Relaxed structures: P63/mcm Y5Si3(10-10) on Fm-3m MgO(100)

2 cells of Y5Si3(10-10) on 12 of MgO(100), with [1-210] along [010]; the film is strained by −0.8% and −1.6% in the plane and +0.6% along its normal. The learned potential PET-MAD placed the film on the substrate, for up to three pairs of terminations. DFT then relaxed up to 6 Å on each side of the interface, with the rest of the substrate held and the rest of the film rigid, and the same atoms of each slab alone.

The interface (108 Mg, 108 O, 24 Si and 40 Y atoms), relaxed in r2SCAN+rVV10:
280
Lattice="-5.9181 5.9181 0 -8.8772 -8.8772 0 0 0 46.08" pbc="T T F"
O -7.4 -7.398 6.893
Mg -8.88 -5.918 6.909
Mg -5.921 -5.918 6.909
O -10.359 -4.439 6.893
O -7.4 -4.439 6.893
O -4.441 -4.439 6.893
Mg -11.839 -2.959 6.909
Mg -8.88 -2.959 6.909
Mg -5.921 -2.959 6.909
Mg -2.962 -2.959 6.909
O -10.359 -1.48 6.893
O -7.4 -1.48 6.893
O -4.441 -1.48 6.893
O -1.482 -1.48 6.893
Mg -8.88 0 6.909
Mg -5.921 0 6.909
Mg -2.962 0 6.909
Mg -0.003 0 6.909
O -7.4 1.479 6.893
O -4.441 1.479 6.893
O -1.482 1.479 6.893
Mg -5.921 2.959 6.909
Mg -2.962 2.959 6.909
O -4.441 4.438 6.893
Mg -7.4 -7.398 8.997
O -8.88 -5.919 9.016
O -5.921 -5.919 9.016
Mg -10.359 -4.439 8.997
Mg -7.4 -4.439 8.997
Mg -4.441 -4.439 8.997
O -11.839 -2.96 9.016
O -8.88 -2.96 9.016
O -5.921 -2.96 9.016
O -2.962 -2.96 9.016
Mg -10.359 -1.48 8.997
Mg -7.4 -1.48 8.997
Mg -4.441 -1.48 8.997
Mg -1.482 -1.48 8.997
O -8.88 0 9.016
O -5.921 0 9.016
O -2.962 0 9.016
O -0.003 -0.001 9.016
Mg -7.4 1.479 8.997
Mg -4.441 1.479 8.997
Mg -1.482 1.479 8.997
O -5.921 2.959 9.016
O -2.962 2.958 9.016
Mg -4.441 4.439 8.997
O -7.399 -7.398 11.109
Mg -8.879 -5.918 11.092
Mg -5.92 -5.918 11.092
O -10.358 -4.439 11.109
O -7.4 -4.439 11.109
O -4.44 -4.439 11.109
Mg -11.838 -2.959 11.092
Mg -8.879 -2.959 11.092
Mg -5.92 -2.959 11.092
Mg -2.961 -2.959 11.092
O -10.358 -1.48 11.109
O -7.4 -1.48 11.109
O -4.44 -1.48 11.109
O -1.481 -1.48 11.109
Mg -8.879 0 11.092
Mg -5.92 0 11.092
Mg -2.961 0 11.092
Mg -0.002 0 11.092
O -7.4 1.479 11.109
O -4.44 1.479 11.109
O -1.481 1.479 11.109
Mg -5.92 2.959 11.092
Mg -2.961 2.959 11.092
O -4.44 4.438 11.109
Mg -7.398 -7.398 13.192
O -8.877 -5.918 13.192
O -5.918 -5.918 13.192
Mg -10.357 -4.439 13.192
Mg -7.398 -4.439 13.192
Mg -4.439 -4.439 13.192
O -11.836 -2.959 13.192
O -8.877 -2.959 13.192
O -5.918 -2.959 13.192
O -2.959 -2.959 13.192
Mg -10.357 -1.48 13.192
Mg -7.398 -1.48 13.192
Mg -4.439 -1.479 13.192
Mg -1.48 -1.48 13.192
O -8.877 0 13.192
O -5.918 0 13.192
O -2.959 0 13.192
O 0 0 13.192
Mg -7.398 1.48 13.192
Mg -4.439 1.48 13.192
Mg -1.48 1.48 13.192
O -5.918 2.959 13.192
O -2.959 2.959 13.192
Mg -4.439 4.439 13.192
O -7.398 -7.398 15.284
Mg -8.877 -5.918 15.284
Mg -5.918 -5.918 15.284
O -10.357 -4.439 15.284
O -7.398 -4.439 15.284
O -4.439 -4.439 15.284
Mg -11.836 -2.959 15.284
Mg -8.877 -2.959 15.284
Mg -5.918 -2.959 15.284
Mg -2.959 -2.959 15.284
O -10.357 -1.48 15.284
O -7.398 -1.48 15.284
O -4.439 -1.479 15.284
O -1.48 -1.48 15.284
Mg -8.877 0 15.284
Mg -5.918 0 15.284
Mg -2.959 0 15.284
Mg 0 0 15.284
O -7.398 1.48 15.284
O -4.439 1.48 15.284
O -1.48 1.48 15.284
Mg -5.918 2.959 15.284
Mg -2.959 2.959 15.284
O -4.439 4.439 15.284
Mg -7.398 -7.398 17.376
O -8.877 -5.918 17.376
O -5.918 -5.918 17.376
Mg -10.357 -4.439 17.376
Mg -7.398 -4.439 17.376
Mg -4.439 -4.439 17.376
O -11.836 -2.959 17.376
O -8.877 -2.959 17.376
O -5.918 -2.959 17.376
O -2.959 -2.959 17.376
Mg -10.357 -1.48 17.376
Mg -7.398 -1.48 17.376
Mg -4.439 -1.479 17.376
Mg -1.48 -1.48 17.376
O -8.877 0 17.376
O -5.918 0 17.376
O -2.959 0 17.376
O 0 0 17.376
Mg -7.398 1.48 17.376
Mg -4.439 1.48 17.376
Mg -1.48 1.48 17.376
O -5.918 2.959 17.376
O -2.959 2.959 17.376
Mg -4.439 4.439 17.376
O -10.349 -7.39 19.474
O -7.389 -7.385 19.482
Mg -11.836 -5.917 19.472
Mg -8.867 -5.913 19.487
Mg -5.927 -5.909 19.479
O -13.311 -4.441 19.473
O -10.358 -4.443 19.485
O -7.395 -4.441 19.486
O -4.451 -4.447 19.482
Mg -14.781 -2.952 19.472
Mg -11.839 -2.956 19.485
Mg -8.877 -2.959 19.481
Mg -5.923 -2.968 19.487
O -10.367 -1.469 19.487
O -7.393 -1.478 19.485
O -4.446 -1.487 19.475
Mg -8.88 0.003 19.485
Mg -5.92 0 19.472
Mg -2.958 -0.001 19.468
O -7.395 1.475 19.473
O -4.435 1.476 19.457
Mg -8.883 2.945 19.472
Mg -5.91 2.951 19.47
O -7.392 4.433 19.466
O -8.877 -2.959 21.531
O -14.766 -2.95 21.544
O -2.973 0.014 21.543
Mg -4.43 1.471 21.529
O -8.886 2.93 21.543
Mg -7.381 4.422 21.512
Mg -10.36 -7.39 21.572
Mg -7.397 -7.381 21.592
O -8.845 -5.921 21.625
Mg -10.357 -4.457 21.575
Mg -7.391 -4.444 21.644
Mg -4.455 -4.439 21.592
O -5.915 -2.991 21.626
O -11.856 -2.939 21.585
Mg -7.379 -1.479 21.576
Mg -4.446 -1.476 21.572
Mg -10.394 -1.442 21.587
O -8.896 0.02 21.586
O -5.905 0.017 21.591
Mg -7.378 1.475 21.596
O -5.88 2.921 21.579
O -2.976 2.947 21.591
Mg -4.434 4.42 21.596
O -5.943 -5.893 21.682
Mg -8.942 -2.894 23.509
O -7.363 4.404 23.495
O -10.347 -4.402 23.623
Mg -2.891 -2.885 23.578
O -10.374 -1.462 23.645
O -7.434 -1.49 23.625
O -4.403 -1.459 23.581
Mg -0.074 -0.068 23.58
O -1.5 1.445 23.581
Mg -11.797 -2.995 23.673
Mg -2.877 -0.081 23.668
Mg -8.841 -0.039 23.674
O -7.39 1.478 23.697
O -4.436 4.431 23.696
Mg -11.785 -5.888 23.761
Mg -8.972 -5.94 23.847
Mg -5.895 -2.863 23.845
Mg -5.947 -0.051 23.763
Mg -5.937 2.979 23.799
O -7.491 -4.345 23.921
O -13.36 -1.596 24.006
Mg -11.825 -0.01 24.026
O -10.239 1.525 24.004
O -4.398 1.44 24.122
Y -8.118 -3.71 26.303
Y -13.658 -2.122 26.306
Y -3.979 1.027 26.348
Y -9.71 1.824 26.305
Si -1.937 -1.011 26.549
Si -9.874 -6.249 26.66
Si -5.581 -1.957 26.659
Si -6.243 -5.588 26.858
Y -11.448 -4.784 28.332
Y -7.045 -0.382 28.331
Y -6.307 3.355 28.286
Y -10.632 -1.199 28.407
Y -3.684 -1.504 28.901
Y -1.448 0.733 28.905
Y -8.124 -5.921 29.081
Y -5.907 -3.707 29.082
Si -8.785 -3.044 29.314
Si -13.331 -2.918 29.27
Si -8.91 1.502 29.269
Si -4.407 1.455 29.26
Si -10.422 -5.9 30.982
Si -5.928 -1.407 30.982
Si -11.752 -0.079 31.013
Si -7.337 4.384 30.953
Y -11.078 -2.97 31.392
Y -8.86 -0.751 31.389
Y -6.639 1.468 31.392
Y -4.421 3.688 31.389
Y -8.505 -7.76 32.053
Y -7.732 -4.098 32.052
Y -4.067 -3.321 32.053
Y -3.294 0.341 32.052
Y -10.67 -5.597 33.845
Si -12.822 -3.449 33.845
Si -9.332 -2.486 33.845
Y -6.231 -1.158 33.845
Y -11.485 -0.341 33.844
Si -8.384 0.99 33.845
Si -4.893 1.953 33.845
Y -7.047 4.097 33.844
Y -8.5 -7.766 35.625
Y -7.74 -4.091 35.624
Y -4.061 -3.328 35.625
Y -3.301 0.347 35.624
Y -11.077 -2.968 36.286
Y -8.853 -0.749 36.29
Y -6.638 1.471 36.286
Y -4.414 3.689 36.29
Si -10.381 -5.878 36.719
Si -5.942 -1.44 36.719
Si -11.768 -0.055 36.721
Si -7.329 4.383 36.721
Si -8.828 -3.004 38.4
Si -13.328 -2.942 38.406
Si -4.39 1.435 38.4
Si -8.889 1.496 38.406
Y -8.114 -5.932 38.669
Y -5.902 -3.704 38.671
Y -3.675 -1.494 38.669
Y -1.464 0.734 38.671
Y -10.727 -1.085 39.248
Y -6.289 3.354 39.248
Y -11.409 -4.839 39.251
Y -6.97 -0.4 39.251

The strained slab of P63/mcm Y5Si3(10-10) alone (24 Si and 40 Y atoms), relaxed in r2SCAN+rVV10:
64
Lattice="-5.9181 5.9181 0 -8.8772 -8.8772 0 0 0 25.92" pbc="T T F"
Y -8.237 -3.586 6.506
Y -13.878 -2.38 6.505
Y -3.798 0.852 6.506
Y -9.44 2.058 6.505
Si -9.924 -6.339 6.763
Si -6.276 -5.549 6.762
Si -5.486 -1.901 6.763
Si -1.837 -1.111 6.761
Y -11.433 -4.832 8.464
Y -10.687 -1.139 8.463
Y -6.994 -0.393 8.464
Y -6.248 3.299 8.463
Y -8.102 -5.941 9.104
Y -5.878 -3.726 9.105
Y -3.663 -1.503 9.104
Y -1.439 0.712 9.105
Si -8.797 -3.025 9.367
Si -13.317 -2.941 9.366
Si -4.358 1.414 9.367
Si -8.879 1.497 9.366
Si -10.375 -5.89 11.098
Si -5.936 -1.451 11.098
Si -11.745 -0.081 11.098
Si -7.307 4.358 11.098
Y -11.058 -2.984 11.504
Y -8.84 -0.765 11.501
Y -6.62 1.454 11.504
Y -4.401 3.674 11.501
Y -8.486 -7.774 12.164
Y -7.713 -4.112 12.164
Y -4.047 -3.335 12.164
Y -3.274 0.327 12.164
Y -10.65 -5.611 13.956
Si -12.803 -3.463 13.956
Si -9.312 -2.5 13.956
Y -6.212 -1.172 13.956
Y -11.466 -0.355 13.956
Si -8.364 0.976 13.956
Si -4.874 1.939 13.956
Y -7.027 4.083 13.956
Y -8.48 -7.78 15.737
Y -7.72 -4.105 15.736
Y -4.042 -3.342 15.737
Y -3.281 0.333 15.736
Y -11.057 -2.982 16.398
Y -8.833 -0.763 16.402
Y -6.618 1.457 16.398
Y -4.395 3.675 16.402
Si -10.361 -5.892 16.831
Si -5.923 -1.453 16.831
Si -11.748 -0.069 16.833
Si -7.31 4.369 16.833
Si -13.309 -2.956 18.517
Si -8.809 -3.017 18.512
Si -4.37 1.421 18.512
Si -8.87 1.482 18.517
Y -8.094 -5.946 18.781
Y -5.883 -3.718 18.783
Y -3.655 -1.507 18.781
Y -1.444 0.721 18.783
Y -11.389 -4.853 19.362
Y -10.708 -1.099 19.36
Y -6.95 -0.414 19.362
Y -6.269 3.34 19.36

The interface (108 Mg, 108 O, 24 Si and 40 Y atoms), relaxed in r2SCAN+rVV10:
280
Lattice="-5.9181 5.9181 0 -8.8772 -8.8772 0 0 0 46.08" pbc="T T F"
O -7.4 -7.398 6.89
Mg -8.88 -5.918 6.906
Mg -5.921 -5.918 6.906
O -10.359 -4.439 6.89
O -7.4 -4.439 6.89
O -4.441 -4.439 6.89
Mg -11.839 -2.959 6.906
Mg -8.88 -2.959 6.906
Mg -5.921 -2.959 6.906
Mg -2.962 -2.959 6.906
O -10.359 -1.48 6.89
O -7.4 -1.48 6.89
O -4.441 -1.48 6.89
O -1.482 -1.48 6.89
Mg -8.88 0 6.906
Mg -5.921 0 6.906
Mg -2.962 0 6.906
Mg -0.003 0 6.906
O -7.4 1.479 6.89
O -4.441 1.479 6.89
O -1.482 1.479 6.89
Mg -5.921 2.959 6.906
Mg -2.962 2.959 6.906
O -4.441 4.438 6.89
Mg -7.4 -7.398 8.994
O -8.88 -5.919 9.013
O -5.921 -5.919 9.013
Mg -10.359 -4.439 8.994
Mg -7.4 -4.439 8.994
Mg -4.441 -4.439 8.994
O -11.839 -2.96 9.013
O -8.88 -2.96 9.013
O -5.921 -2.96 9.013
O -2.962 -2.96 9.013
Mg -10.359 -1.48 8.994
Mg -7.4 -1.48 8.994
Mg -4.441 -1.48 8.994
Mg -1.482 -1.48 8.994
O -8.88 0 9.013
O -5.921 0 9.013
O -2.962 0 9.013
O -0.003 -0.001 9.013
Mg -7.4 1.479 8.994
Mg -4.441 1.479 8.994
Mg -1.482 1.479 8.994
O -5.921 2.959 9.013
O -2.962 2.958 9.013
Mg -4.441 4.439 8.994
O -7.399 -7.398 11.106
Mg -8.879 -5.918 11.089
Mg -5.92 -5.918 11.089
O -10.358 -4.439 11.106
O -7.4 -4.439 11.106
O -4.44 -4.439 11.106
Mg -11.838 -2.959 11.089
Mg -8.879 -2.959 11.089
Mg -5.92 -2.959 11.089
Mg -2.961 -2.959 11.089
O -10.358 -1.48 11.106
O -7.4 -1.48 11.106
O -4.44 -1.48 11.106
O -1.481 -1.48 11.106
Mg -8.879 0 11.089
Mg -5.92 0 11.089
Mg -2.961 0 11.089
Mg -0.002 0 11.089
O -7.4 1.479 11.106
O -4.44 1.479 11.106
O -1.481 1.479 11.106
Mg -5.92 2.959 11.089
Mg -2.961 2.959 11.089
O -4.44 4.438 11.106
Mg -7.398 -7.398 13.189
O -8.877 -5.918 13.189
O -5.918 -5.918 13.189
Mg -10.357 -4.439 13.189
Mg -7.398 -4.439 13.189
Mg -4.439 -4.439 13.189
O -11.836 -2.959 13.189
O -8.877 -2.959 13.189
O -5.918 -2.959 13.189
O -2.959 -2.959 13.189
Mg -10.357 -1.48 13.189
Mg -7.398 -1.48 13.189
Mg -4.439 -1.479 13.189
Mg -1.48 -1.48 13.189
O -8.877 0 13.189
O -5.918 0 13.189
O -2.959 0 13.189
O 0 0 13.189
Mg -7.398 1.48 13.189
Mg -4.439 1.48 13.189
Mg -1.48 1.48 13.189
O -5.918 2.959 13.189
O -2.959 2.959 13.189
Mg -4.439 4.439 13.189
O -7.398 -7.398 15.281
Mg -8.877 -5.918 15.281
Mg -5.918 -5.918 15.281
O -10.357 -4.439 15.281
O -7.398 -4.439 15.281
O -4.439 -4.439 15.281
Mg -11.836 -2.959 15.281
Mg -8.877 -2.959 15.281
Mg -5.918 -2.959 15.281
Mg -2.959 -2.959 15.281
O -10.357 -1.48 15.281
O -7.398 -1.48 15.281
O -4.439 -1.479 15.281
O -1.48 -1.48 15.281
Mg -8.877 0 15.281
Mg -5.918 0 15.281
Mg -2.959 0 15.281
Mg 0 0 15.281
O -7.398 1.48 15.281
O -4.439 1.48 15.281
O -1.48 1.48 15.281
Mg -5.918 2.959 15.281
Mg -2.959 2.959 15.281
O -4.439 4.439 15.281
Mg -7.398 -7.398 17.373
O -8.877 -5.918 17.373
O -5.918 -5.918 17.373
Mg -10.357 -4.439 17.373
Mg -7.398 -4.439 17.373
Mg -4.439 -4.439 17.373
O -11.836 -2.959 17.373
O -8.877 -2.959 17.373
O -5.918 -2.959 17.373
O -2.959 -2.959 17.373
Mg -10.357 -1.48 17.373
Mg -7.398 -1.48 17.373
Mg -4.439 -1.479 17.373
Mg -1.48 -1.48 17.373
O -8.877 0 17.373
O -5.918 0 17.373
O -2.959 0 17.373
O 0 0 17.373
Mg -7.398 1.48 17.373
Mg -4.439 1.48 17.373
Mg -1.48 1.48 17.373
O -5.918 2.959 17.373
O -2.959 2.959 17.373
Mg -4.439 4.439 17.373
O -4.443 -4.436 19.442
O -7.397 -1.481 19.448
Mg -8.874 -0.005 19.44
Mg -8.883 -5.924 19.494
Mg -5.933 -5.929 19.463
O -13.319 -4.433 19.502
O -10.367 -4.444 19.495
O -7.408 -4.447 19.465
Mg -14.793 -2.959 19.492
Mg -11.847 -2.971 19.488
Mg -8.884 -2.966 19.472
Mg -5.925 -2.954 19.454
Mg -2.951 -2.945 19.458
O -13.327 -1.496 19.489
O -10.374 -1.495 19.461
O -4.431 -1.47 19.461
Mg -5.91 0.005 19.468
Mg -2.953 0.007 19.491
O -7.382 1.496 19.457
O -4.432 1.49 19.492
O -1.475 1.476 19.506
Mg -5.904 2.971 19.484
Mg -2.961 2.961 19.506
O -7.381 4.451 19.485
Mg -4.462 -4.42 21.483
O -5.926 -2.954 21.524
O -2.942 -2.942 21.52
Mg -10.363 -1.499 21.544
Mg -7.381 -1.494 21.544
O -11.852 -0.02 21.538
O -8.876 -0.003 21.453
Mg -7.374 1.485 21.529
Mg -10.353 -7.399 21.646
Mg -7.407 -7.407 21.607
O -8.856 -5.937 21.613
Mg -10.363 -4.45 21.62
Mg -7.407 -4.423 21.57
O -8.887 -2.955 21.558
Mg -4.458 -1.469 21.563
Mg -1.471 -1.47 21.592
O -5.919 0.008 21.551
O -2.941 -0.021 21.608
Mg -4.428 1.483 21.615
O -5.922 2.991 21.642
O -2.979 2.976 21.627
O -11.866 -2.952 21.654
Mg -4.442 4.444 21.662
O -5.903 5.901 21.703
Mg -8.877 0.018 23.405
Mg -3.047 -3.035 23.53
O -10.333 1.461 23.516
Mg -5.841 -5.824 23.569
O -7.357 -4.4 23.637
O -4.472 -1.525 23.631
O -10.307 -1.404 23.648
O -7.464 1.447 23.605
O -10.342 -4.425 23.668
Mg -5.912 -2.965 23.738
Mg -8.863 -2.939 23.706
O -7.436 -1.435 23.663
Mg -5.939 -0.008 23.718
Mg -3.036 -0.018 23.749
O -4.455 1.458 23.672
O -1.47 1.467 23.678
Mg -8.863 -5.838 23.765
Mg -11.706 -2.926 23.803
Mg -5.96 2.832 23.777
Mg -2.912 2.903 23.822
Mg -0.077 0.06 23.938
O -13.202 -1.396 23.991
O -7.496 4.32 23.981
O -4.487 4.467 24.007
Y -6.95 -6.888 26.287
Y -2.084 -2.004 26.274
Y -4.423 4.369 26.321
Y -8.834 -0.238 26.402
Y -10.133 -5.513 26.967
Y -3.535 1.177 26.959
Si -4.837 -4.166 27.088
Y -7.688 -3.581 27.09
Y -5.443 -1.295 27.118
Si -6.368 1.712 27.141
Si -10.72 -2.656 27.162
Si -0.425 0.314 27.242
Si -7.801 -5.739 28.984
Si -7.858 -1.154 28.965
Si -3.249 -1.192 28.974
Si -3.4 3.284 28.999
Y -8.576 1.8 29.24
Y -10.801 -0.428 29.269
Y -12.956 -2.706 29.402
Y -6.283 3.946 29.381
Y -9.65 -3.791 30.026
Y -5.211 0.644 30.032
Y -1.511 1.38 29.993
Y -5.967 -3.044 30.073
Y -7.47 -5.972 31.822
Si -11.234 -2.198 31.823
Y -3.031 -1.533 31.822
Y -8.134 -0.871 31.823
Si -10.286 1.277 31.823
Si -6.795 2.24 31.823
Y -3.695 3.568 31.823
Si -5.848 5.716 31.823
Y -9.635 -3.811 33.614
Y -5.969 -3.033 33.615
Y -5.197 0.628 33.614
Y -1.531 1.406 33.615
Y -12.98 -2.682 34.276
Y -10.76 -0.463 34.278
Y -8.542 1.757 34.276
Y -6.321 3.976 34.278
Si -7.741 -5.702 34.684
Si -3.302 -1.263 34.684
Si -7.861 -1.142 34.684
Si -3.423 3.297 34.684
Si -4.885 -4.116 36.384
Si -10.711 -2.728 36.381
Si -0.446 0.323 36.384
Si -6.272 1.711 36.381
Y -10.021 -5.641 36.665
Y -7.797 -3.426 36.671
Y -5.582 -1.202 36.665
Y -3.358 1.013 36.671
Y -12.594 -0.846 37.353
Y -8.923 -0.081 37.351
Y -8.155 3.592 37.353
Y -4.485 4.357 37.351
Si -8.203 -5.251 39.033
Si -7.404 -1.603 39.03
Si -3.765 -0.812 39.033
Si -2.966 2.835 39.03
Y -5.414 -3.581 39.222
Y -10.185 -3.261 39.22
Y -0.976 0.858 39.222
Y -5.747 1.178 39.22

The strained slab of P63/mcm Y5Si3(10-10) alone (24 Si and 40 Y atoms), relaxed in r2SCAN+rVV10:
64
Lattice="-5.9181 5.9181 0 -8.8772 -8.8772 0 0 0 25.92" pbc="T T F"
Y -6.755 -6.689 6.541
Y -2.317 -2.25 6.541
Y -8.875 -0.128 6.541
Y -4.437 4.311 6.541
Y -10.036 -5.635 7.097
Y -7.823 -3.409 7.096
Y -5.597 -1.196 7.097
Y -3.384 1.029 7.096
Si -4.873 -4.143 7.35
Si -10.77 -2.686 7.35
Si -0.434 0.296 7.35
Si -6.331 1.753 7.35
Si -7.775 -5.673 9.113
Si -3.337 -1.234 9.113
Si -7.86 -1.149 9.113
Si -3.421 3.29 9.113
Y -12.998 -2.671 9.494
Y -10.777 -0.454 9.49
Y -8.56 1.768 9.494
Y -6.338 3.984 9.49
Y -9.665 -3.787 10.148
Y -5.975 -3.039 10.147
Y -5.227 0.651 10.148
Y -1.536 1.399 10.147
Y -7.488 -5.964 11.963
Si -11.252 -2.19 11.963
Y -3.049 -1.525 11.963
Y -8.152 -0.862 11.963
Si -10.304 1.286 11.963
Si -6.814 2.249 11.963
Y -3.713 3.576 11.963
Si -5.866 5.724 11.963
Y -9.653 -3.803 13.755
Y -5.988 -3.025 13.756
Y -5.215 0.636 13.755
Y -1.549 1.414 13.756
Y -12.998 -2.674 14.417
Y -10.778 -0.455 14.418
Y -8.56 1.765 14.417
Y -6.339 3.984 14.418
Si -7.759 -5.694 14.824
Si -3.32 -1.255 14.824
Si -7.879 -1.134 14.825
Si -3.441 3.305 14.825
Si -4.903 -4.108 16.524
Si -10.729 -2.72 16.522
Si -0.464 0.331 16.524
Si -6.29 1.719 16.522
Y -10.039 -5.633 16.805
Y -7.815 -3.418 16.811
Y -5.601 -1.194 16.805
Y -3.377 1.021 16.811
Y -12.612 -0.838 17.493
Y -8.941 -0.073 17.492
Y -8.174 3.601 17.493
Y -4.503 4.365 17.492
Si -8.221 -5.243 19.173
Si -7.422 -1.595 19.171
Si -3.783 -0.804 19.173
Si -2.984 2.844 19.171
Y -5.432 -3.573 19.362
Y -10.203 -3.253 19.361
Y -0.994 0.866 19.362
Y -5.765 1.186 19.361
